Relaxed structures: Im-3m Ta(110) on R-3c Al2O3(01-12)

6 cells of Ta(110) on 2 of Al2O3(01-12), with [1-10] along [2-1-10]; the film is strained by +3.5% and +1.9% in the plane and −3.0% along its normal. The learned potential PET-MAD placed the film on the substrate, for up to three pairs of terminations. DFT then relaxed up to 6 Å on each side of the interface, with the rest of the substrate held and the rest of the film rigid, and the same atoms of each slab alone.

The interface (Al40O60Ta30), relaxed in r2SCAN+rVV10:
130
Lattice="4.7491 0 0 0 10.229 0 0 0 40.32" pbc="T T F"
O 3.141 1.017 6.642
O 3.983 3.575 6.644
O 3.141 6.132 6.642
O 3.983 8.689 6.644
Al 4.614 0.123 7.051
Al 2.51 2.68 7.051
Al 4.614 5.237 7.051
Al 2.51 7.795 7.051
O 0.93 1.597 7.557
O 1.445 4.154 7.557
O 0.93 6.712 7.557
O 1.445 9.268 7.557
Al 2.357 0.474 8.332
Al 0.019 3.032 8.333
Al 2.357 5.589 8.332
Al 0.019 8.146 8.333
O 3.11 2.291 8.781
O 4.014 4.849 8.782
O 3.11 7.406 8.781
O 4.014 9.964 8.782
O 1.638 0.562 10.058
O 0.736 3.118 10.059
O 1.638 5.676 10.058
O 0.736 8.232 10.059
Al 2.376 2.348 10.444
Al 4.748 4.905 10.445
Al 2.376 7.463 10.444
Al 4.748 10.02 10.445
O 3.829 1.233 11.152
O 3.295 3.791 11.152
O 3.829 6.348 11.152
O 3.295 8.905 11.152
Al 2.375 0.119 11.86
Al 0 2.676 11.86
Al 2.375 5.233 11.86
Al 0 7.79 11.86
O 1.647 1.909 12.215
O 0.727 4.466 12.215
O 1.647 7.023 12.215
O 0.727 9.58 12.215
O 3.102 0.206 13.561
O 4.022 2.763 13.561
O 3.102 5.32 13.561
O 4.022 7.878 13.561
Al 2.375 1.996 13.916
Al 0 4.553 13.916
Al 2.375 7.11 13.916
Al 0 9.668 13.916
O 0.92 0.881 14.624
O 1.454 3.438 14.624
O 0.92 5.995 14.624
O 1.454 8.553 14.624
Al 0 2.323 15.332
Al 2.375 4.881 15.332
Al 0 7.438 15.332
Al 2.375 9.995 15.332
O 3.102 1.556 15.687
O 4.022 4.114 15.687
O 3.102 6.671 15.687
O 4.022 9.228 15.687
O 0.727 2.411 17.032
O 1.647 4.968 17.032
O 0.727 7.525 17.032
O 1.647 10.082 17.032
Al 2.375 1.643 17.388
Al 0 4.201 17.388
Al 2.375 6.758 17.388
Al 0 9.315 17.388
O 3.831 0.528 18.098
O 3.289 3.087 18.097
O 3.831 5.644 18.096
O 3.297 8.198 18.099
Al 0.001 1.964 18.811
Al 2.363 4.531 18.799
Al 0.004 7.089 18.803
Al 2.383 9.64 18.815
O 1.65 1.199 19.177
O 0.719 3.757 19.172
O 1.647 6.321 19.16
O 0.735 8.876 19.162
O 4.012 2.059 20.503
O 3.068 4.636 20.498
O 4.04 7.168 20.507
O 3.127 9.71 20.516
Al 2.384 1.264 20.885
Al 4.686 3.834 20.852
Al 2.397 6.421 20.853
Al 0.033 8.964 20.874
O 0.951 0.168 21.604
O 1.427 2.71 21.621
O 0.891 5.264 21.57
O 1.472 7.841 21.553
Al 0.014 1.65 22.343
Al 2.291 4.213 22.276
Al 0.035 6.729 22.273
Al 2.419 9.276 22.34
O 3.17 0.804 22.619
O 3.921 3.441 22.577
O 3.048 6.006 22.673
O 4.082 8.463 22.685
Ta 3.85 3.816 24.631
Ta 3.486 7.353 24.594
Ta 3.502 0.488 24.689
Ta 1.339 5.576 24.786
Ta 1.004 8.997 24.828
Ta 1.334 2.207 24.901
Ta 3.622 5.611 26.897
Ta 1.23 0.466 26.998
Ta 3.645 2.175 26.972
Ta 1.261 3.911 27.002
Ta 1.219 7.274 26.956
Ta 3.577 8.979 26.965
Ta 3.619 0.47 29.205
Ta 1.245 2.174 29.205
Ta 3.619 3.879 29.205
Ta 1.245 5.584 29.205
Ta 3.619 7.289 29.205
Ta 1.245 8.994 29.205
Ta 1.247 0.468 31.509
Ta 3.621 2.173 31.509
Ta 1.247 3.878 31.509
Ta 3.621 5.583 31.509
Ta 1.247 7.288 31.509
Ta 3.621 8.992 31.509
Ta 3.63 0.467 33.636
Ta 1.255 2.172 33.636
Ta 3.63 3.877 33.636
Ta 1.255 5.581 33.636
Ta 3.63 7.286 33.636
Ta 1.255 8.991 33.636

The strained slab of Im-3m Ta(110) alone (Ta30), relaxed in r2SCAN+rVV10:
30
Lattice="4.7491 0 0 0 10.229 0 0 0 22.4" pbc="T T F"
Ta 3.612 0.43 6.784
Ta 1.237 2.135 6.784
Ta 3.612 3.84 6.784
Ta 1.237 5.545 6.784
Ta 3.612 7.25 6.784
Ta 1.237 8.954 6.783
Ta 1.237 0.43 8.936
Ta 3.612 2.135 8.936
Ta 1.237 3.84 8.936
Ta 3.612 5.545 8.936
Ta 1.237 7.25 8.936
Ta 3.612 8.954 8.936
Ta 3.612 0.43 11.2
Ta 1.238 2.135 11.2
Ta 3.612 3.84 11.2
Ta 1.238 5.545 11.2
Ta 3.612 7.25 11.2
Ta 1.238 8.954 11.2
Ta 1.24 0.429 13.504
Ta 3.614 2.134 13.504
Ta 1.24 3.839 13.504
Ta 3.614 5.544 13.504
Ta 1.24 7.248 13.504
Ta 3.614 8.953 13.504
Ta 3.623 0.428 15.631
Ta 1.248 2.132 15.631
Ta 3.623 3.837 15.631
Ta 1.248 5.542 15.631
Ta 3.623 7.247 15.631
Ta 1.248 8.952 15.631
